Relaxed structures: IrAlO4

The Al and Ir atoms of IrAlO4 were arranged in different patterns on the sites that they share. All patterns used one cell of 24 atoms with 8 of these sites, and the atoms and the lattice relaxed.

IrAlO4 (Pmmm), Pmmm order with 50% unlike pairs, spin-polarized, relaxed in PBEsol:
{"group": "Pmmm", "cell": {"a": 6.029, "b": 6.25, "c": 6.252}, "sites": [["Al", "1d", 0.5, 0, 0.5], ["Al", "1e", 0, 0.5, 0], ["Al", "2i", 0.2318, 0, 0], ["Ir", "1c", 0, 0, 0.5], ["Ir", "1f", 0.5, 0.5, 0], ["Ir", "2l", 0.2532, 0.5, 0.5], ["O", "2m", 0, 0.2038, 0], ["O", "2n", 0, 0.3043, 0.5], ["O", "2o", 0.5, 0.1954, 0], ["O", "2p", 0.5, 0.3033, 0.5], ["O", "4w", 0.2575, 0, 0.3046], ["O", "4x", 0.2469, 0.5, 0.1938]]}

IrAlO4 (Pmmm), Pmmm order with 0% unlike pairs, spin-polarized, relaxed in r2SCAN:
{"group": "Pmmm", "cell": {"a": 3.042, "b": 6.231, "c": 6.285}, "sites": [["Al", "1b", 0.5, 0, 0], ["Al", "1e", 0, 0.5, 0], ["Ir", "1c", 0, 0, 0.5], ["Ir", "1h", 0.5, 0.5, 0.5], ["O", "2m", 0, 0.1993, 0], ["O", "2n", 0, 0.3063, 0.5], ["O", "2s", 0.5, 0, 0.3063], ["O", "2t", 0.5, 0.5, 0.1966]]}

IrAlO4 (Pmmm), Pmmm order with 0% unlike pairs, spin-polarized, relaxed in PBEsol:
{"group": "Pmmm", "cell": {"a": 3.044, "b": 6.224, "c": 6.281}, "sites": [["Al", "1b", 0.5, 0, 0], ["Al", "1e", 0, 0.5, 0], ["Ir", "1c", 0, 0, 0.5], ["Ir", "1h", 0.5, 0.5, 0.5], ["O", "2m", 0, 0.1991, 0], ["O", "2n", 0, 0.3068, 0.5], ["O", "2s", 0.5, 0, 0.3071], ["O", "2t", 0.5, 0.5, 0.1966]]}
